Relaxed crystal structures

PrGaO3 (Pnma), relaxed in HSE06:
{"group": "Pnma", "cell": {"a": 5.525, "b": 7.744, "c": 5.459}, "sites": [["Pr", "4c", 0.0413, 0.25, 0.4901], ["Ga", "4a", 0, 0, 0], ["O", "4c", 0.4837, 0.25, 0.5766], ["O", "8d", 0.2142, 0.5413, 0.7153]]}

NdRhO3 (Pnma), relaxed in HSE06:
{"group": "Pnma", "cell": {"a": 5.761, "b": 7.769, "c": 5.375}, "sites": [["Nd", "4c", 0.0722, 0.25, 0.4779], ["Rh", "4a", 0, 0, 0], ["O", "4c", 0.4672, 0.25, 0.6059], ["O", "8d", 0.1979, 0.5523, 0.6897]]}

BaCeO3 (Pnma), relaxed in HSE06:
{"group": "Pnma", "cell": {"a": 6.213, "b": 8.765, "c": 6.209}, "sites": [["Ba", "4c", 0.0219, 0.25, 0.4928], ["Ce", "4a", 0, 0, 0], ["O", "4c", 0.4831, 0.25, 0.5765], ["O", "8d", 0.2217, 0.5413, 0.7228]]}
